Relaxed structures: Ta(110) on Ca-ended CaZrO3(010) (orthorhombic perovskite structure)

The metal film is strained to fit the substrate, and the learned potential PET-MAD placed it. DFT then relaxed the substrate's upper half and the film's two nearest planes, with the rest of the film rigid.

The substrate's slab alone (16 Ca, 48 O and 16 Zr atoms), relaxed in r2SCAN+rVV10:
80
Lattice="0 5.7553 0 -11.1295 0 0 0 0 34.8347" pbc="T T F"
O -9.42 1.121 5.5
O -3.855 1.121 5.5
O -10.056 3.999 5.5
O -4.492 3.999 5.5
Zr -11.001 0.012 5.963
Zr -5.436 0.012 5.963
Zr -8.476 2.889 5.963
Zr -2.911 2.889 5.963
O -6.766 1.574 6.319
O -1.201 1.574 6.319
O -7.146 4.452 6.319
O -1.581 4.452 6.319
Ca -8.19 0.254 7.749
Ca -2.625 0.254 7.749
Ca -5.721 3.131 7.749
Ca -0.157 3.131 7.749
O -8.982 2.656 7.872
O -3.417 2.656 7.872
O -10.495 5.534 7.872
O -4.93 5.534 7.872
O -6.682 1.706 9.384
O -1.117 1.706 9.384
O -7.23 4.584 9.385
O -1.665 4.584 9.385
Zr -8.345 2.863 9.888
Zr -2.78 2.863 9.888
Zr -5.567 5.741 9.888
Zr -0.002 5.741 9.888
O -9.476 1.181 10.366
O -3.911 1.181 10.366
O -10.001 4.059 10.365
O -4.437 4.059 10.365
O -6.17 0.242 11.867
O -0.605 0.242 11.867
Ca -11.053 2.578 11.867
Ca -5.488 2.578 11.867
O -7.742 3.12 11.867
O -2.177 3.12 11.867
Ca -8.423 5.455 11.867
Ca -2.859 5.455 11.867
O -9.443 1.149 13.403
O -3.878 1.149 13.403
O -10.034 4.026 13.403
O -4.469 4.026 13.403
Zr -11.126 0.002 13.874
Zr -5.561 0.002 13.874
Zr -8.351 2.88 13.874
Zr -2.786 2.88 13.874
O -6.661 1.727 14.332
O -1.097 1.727 14.332
O -7.251 4.605 14.332
O -1.686 4.605 14.332
Ca -8.279 0.304 15.855
Ca -2.714 0.304 15.855
O -8.947 2.634 15.861
O -3.382 2.634 15.861
Ca -5.633 3.182 15.856
Ca -0.068 3.182 15.856
O -10.53 5.512 15.861
O -4.966 5.512 15.861
O -6.604 1.801 17.47
O -1.04 1.801 17.47
O -7.308 4.679 17.47
O -1.744 4.679 17.47
Zr -8.366 2.861 17.902
Zr -2.801 2.861 17.902
Zr -11.111 5.738 17.902
Zr -5.546 5.738 17.902
O -9.388 1.105 18.322
O -3.823 1.105 18.322
O -10.09 3.982 18.322
O -4.525 3.982 18.322
Ca -5.7 2.521 19.669
Ca -0.135 2.521 19.669
Ca -8.213 5.399 19.669
Ca -2.648 5.399 19.669
O -6.106 0.296 19.832
O -0.542 0.296 19.832
O -7.806 3.173 19.832
O -2.242 3.173 19.832

The strained film alone (32 Ta atoms), relaxed in r2SCAN+rVV10:
32
Lattice="0 5.7553 0 -11.1295 0 0 0 0 34.8347" pbc="T T F"
Ta -3.945 0.253 22.184
Ta -1.163 0.973 22.184
Ta -9.51 1.692 22.184
Ta -6.727 2.412 22.184
Ta -3.945 3.131 22.184
Ta -1.163 3.851 22.184
Ta -9.51 4.57 22.184
Ta -6.727 5.289 22.184
Ta -8.119 0.613 24.337
Ta -5.337 1.333 24.337
Ta -2.554 2.052 24.337
Ta -10.902 2.771 24.337
Ta -8.119 3.491 24.337
Ta -5.337 4.21 24.337
Ta -2.554 4.93 24.337
Ta -10.902 5.649 24.337
Ta -3.945 0.254 26.601
Ta -1.163 0.973 26.601
Ta -9.51 1.693 26.601
Ta -6.728 2.412 26.601
Ta -3.945 3.132 26.601
Ta -1.163 3.851 26.601
Ta -9.51 4.57 26.601
Ta -6.728 5.29 26.601
Ta -8.119 0.614 28.931
Ta -5.337 1.333 28.931
Ta -2.554 2.052 28.931
Ta -10.901 2.772 28.931
Ta -8.119 3.491 28.931
Ta -5.337 4.211 28.931
Ta -2.554 4.93 28.931
Ta -10.901 5.65 28.931
